Relaxed structures from a DFT study of these cases:
- Zn in place of one Mo atom in the top plane of the Mo(100) surface
- Zn in place of one Mo atom 1.4 Å below the Mo(100) surface
- Zn in place of one Mo atom 3.0 Å below the Mo(100) surface
- Zn in place of one Mo atom 4.6 Å below the Mo(100) surface

They can include metastable forms, forms that only their symmetry keeps from distorting, and reference structures, such as a clean host or a free molecule. Many lattices were held, and may come from another functional. Learned potentials proposed many of the starting structures, and made any amorphous part.

A slab (55 Mo and 1 Zn atoms), relaxed in rev-vdW-DF2 with the first 16 atoms held:
56
Lattice="8.9059 0 0 0 8.9059 0 0 0 22.9" pbc="T T F"
Mo 2.227 0 5.5
Mo 6.679 0 5.5
Mo 0 2.227 5.5
Mo 4.453 2.227 5.5
Mo 2.227 4.453 5.5
Mo 6.679 4.453 5.5
Mo 0 6.679 5.5
Mo 4.453 6.679 5.5
Mo 0 0 7.074
Mo 4.453 0 7.074
Mo 2.227 2.227 7.074
Mo 6.679 2.227 7.074
Mo 0 4.453 7.074
Mo 4.453 4.453 7.074
Mo 2.227 6.679 7.074
Mo 6.679 6.679 7.074
Mo 2.227 -0.001 8.618
Mo 6.679 -0.001 8.618
Mo 0 2.226 8.616
Mo 4.453 2.226 8.625
Mo 2.227 4.454 8.618
Mo 6.679 4.453 8.618
Mo 0 6.679 8.625
Mo 4.453 6.679 8.638
Mo 2.23 2.227 10.216
Mo 6.676 2.226 10.216
Mo 0 4.457 10.216
Mo 4.453 4.461 10.212
Mo 2.234 6.679 10.212
Mo 6.672 6.679 10.212
Mo 0 8.902 10.216
Mo 4.453 8.898 10.213
Mo 2.227 0 11.758
Mo 6.679 -0.001 11.758
Mo 0 2.226 11.753
Mo 4.453 2.226 11.763
Mo 2.227 4.453 11.758
Mo 6.679 4.453 11.758
Mo 0 6.679 11.763
Mo 4.453 6.679 11.805
Mo 0 0.006 13.394
Mo 4.453 0.021 13.37
Mo 2.22 2.226 13.394
Mo 6.686 2.226 13.394
Mo 0 4.447 13.395
Mo 4.453 4.431 13.368
Mo 2.205 6.679 13.368
Mo 6.701 6.679 13.368
Mo 0 2.226 14.748
Mo 2.247 4.472 14.748
Mo 6.658 4.472 14.748
Mo 2.245 8.886 14.748
Mo 6.66 8.885 14.748
Mo 4.453 2.228 14.758
Mo 0 6.679 14.758
Zn 4.453 6.679 14.936

A slab (55 Mo and 1 Zn atoms), relaxed in rev-vdW-DF2 with the first 16 atoms held:
56
Lattice="8.9059 0 0 0 8.9059 0 0 0 22.9" pbc="T T F"
Mo 2.227 0 5.5
Mo 6.679 0 5.5
Mo 0 2.227 5.5
Mo 4.453 2.227 5.5
Mo 2.227 4.453 5.5
Mo 6.679 4.453 5.5
Mo 0 6.679 5.5
Mo 4.453 6.679 5.5
Mo 0 0 7.074
Mo 4.453 0 7.074
Mo 2.227 2.227 7.074
Mo 6.679 2.227 7.074
Mo 0 4.453 7.074
Mo 4.453 4.453 7.074
Mo 2.227 6.679 7.074
Mo 6.679 6.679 7.074
Mo 2.226 0.005 8.62
Mo 6.679 0.002 8.631
Mo 0.005 2.227 8.62
Mo 4.448 2.227 8.62
Mo 2.226 4.448 8.62
Mo 6.679 4.451 8.631
Mo 0.002 6.68 8.631
Mo 4.451 6.679 8.631
Mo 0.002 0.002 10.205
Mo 4.451 0.002 10.206
Mo 6.68 2.227 10.193
Mo 0.001 4.451 10.205
Mo 4.452 4.451 10.205
Mo 2.226 6.679 10.193
Mo 6.68 6.679 10.207
Mo 2.227 2.226 10.257
Mo 2.226 0.003 11.771
Mo 0.004 2.226 11.768
Mo 4.45 2.226 11.77
Mo 2.227 4.449 11.767
Mo 6.679 4.482 11.786
Mo 4.483 6.68 11.784
Mo 8.877 6.68 11.785
Mo 6.679 8.875 11.783
Mo 6.681 2.223 13.253
Mo 2.228 6.678 13.253
Mo 0.038 0.04 13.379
Mo 4.416 0.038 13.381
Mo 0.04 4.413 13.377
Mo 4.413 4.415 13.378
Mo 6.679 6.681 13.418
Zn 2.227 2.226 13.572
Mo 6.676 0.151 14.792
Mo 6.675 4.286 14.798
Mo 0.165 6.685 14.797
Mo 4.3 6.684 14.793
Mo 4.788 2.238 14.865
Mo 8.574 2.237 14.865
Mo 2.22 4.783 14.866
Mo 2.22 8.57 14.864

A slab (55 Mo and 1 Zn atoms), relaxed in rev-vdW-DF2 with the first 16 atoms held:
56
Lattice="8.9059 0 0 0 8.9059 0 0 0 22.9" pbc="T T F"
Mo 2.227 0 5.5
Mo 6.679 0 5.5
Mo 0 2.227 5.5
Mo 4.453 2.227 5.5
Mo 2.227 4.453 5.5
Mo 6.679 4.453 5.5
Mo 0 6.679 5.5
Mo 4.453 6.679 5.5
Mo 0 0 7.074
Mo 4.453 0 7.074
Mo 2.227 2.227 7.074
Mo 6.679 2.227 7.074
Mo 0 4.453 7.074
Mo 4.453 4.453 7.074
Mo 2.227 6.679 7.074
Mo 6.679 6.679 7.074
Mo 2.228 0 8.627
Mo 6.682 0 8.631
Mo 4.453 2.229 8.624
Mo 8.903 2.226 8.619
Mo 2.228 4.453 8.637
Mo 4.453 6.677 8.624
Mo 8.903 6.679 8.619
Mo 6.682 4.453 8.67
Mo 0.008 0 10.213
Mo 4.445 0 10.21
Mo 2.228 2.22 10.211
Mo 6.678 2.2 10.195
Mo 0.031 4.453 10.196
Mo 4.428 4.453 10.194
Mo 2.228 6.685 10.212
Mo 6.678 6.706 10.195
Zn 6.695 4.453 11.74
Mo 2.223 0 11.78
Mo 6.691 0 11.76
Mo 4.466 2.236 11.769
Mo 8.885 2.247 11.753
Mo 2.23 4.453 11.776
Mo 4.466 6.67 11.77
Mo 8.885 6.658 11.753
Mo 0 0 13.386
Mo 4.487 0 13.36
Mo 2.199 2.233 13.368
Mo 6.683 2.207 13.381
Mo 0.02 4.454 13.393
Mo 4.467 4.453 13.363
Mo 2.199 6.673 13.369
Mo 6.682 6.699 13.381
Mo 6.772 4.453 14.704
Mo 2.466 0.002 14.818
Mo 4.225 2.194 14.809
Mo 8.817 2.209 14.764
Mo 2.473 4.453 14.829
Mo 4.225 6.712 14.809
Mo 8.816 6.696 14.764
Mo 6.787 8.905 14.795

A slab (55 Mo and 1 Zn atoms), relaxed in rev-vdW-DF2 with the first 16 atoms held:
56
Lattice="8.9059 0 0 0 8.9059 0 0 0 22.9" pbc="T T F"
Mo 2.227 0 5.5
Mo 6.679 0 5.5
Mo 0 2.227 5.5
Mo 4.453 2.227 5.5
Mo 2.227 4.453 5.5
Mo 6.679 4.453 5.5
Mo 0 6.679 5.5
Mo 4.453 6.679 5.5
Mo 0 0 7.074
Mo 4.453 0 7.074
Mo 2.227 2.227 7.074
Mo 6.679 2.227 7.074
Mo 0 4.453 7.074
Mo 4.453 4.453 7.074
Mo 2.227 6.679 7.074
Mo 6.679 6.679 7.074
Mo 2.248 0 8.605
Mo 6.661 0 8.607
Mo 4.452 2.232 8.627
Mo 8.903 2.247 8.604
Mo 2.234 4.453 8.627
Mo 6.677 4.453 8.626
Mo 4.452 6.674 8.627
Mo 8.903 6.659 8.604
Zn 0.008 0 10.204
Mo 4.457 0 10.206
Mo 2.201 2.203 10.201
Mo 6.7 2.206 10.204
Mo 4.454 4.453 10.211
Mo 8.904 4.453 10.212
Mo 2.201 6.703 10.202
Mo 6.7 6.7 10.204
Mo 2.266 0 11.784
Mo 6.673 0 11.796
Mo 4.451 2.233 11.767
Mo 8.901 2.26 11.788
Mo 2.239 4.453 11.761
Mo 6.675 4.453 11.772
Mo 8.901 6.646 11.788
Mo 4.451 6.673 11.767
Mo 0.029 0 13.295
Mo 4.468 0 13.357
Mo 2.209 2.23 13.361
Mo 6.649 2.234 13.365
Mo 0.034 4.453 13.373
Mo 4.465 4.453 13.373
Mo 2.209 6.676 13.362
Mo 6.648 6.673 13.365
Mo 2.421 0.002 14.801
Mo 6.96 -0.001 14.808
Mo 4.246 2.198 14.795
Mo 8.68 2.182 14.806
Mo 2.414 4.453 14.789
Mo 6.905 4.453 14.802
Mo 4.247 6.707 14.795
Mo 8.68 6.722 14.805
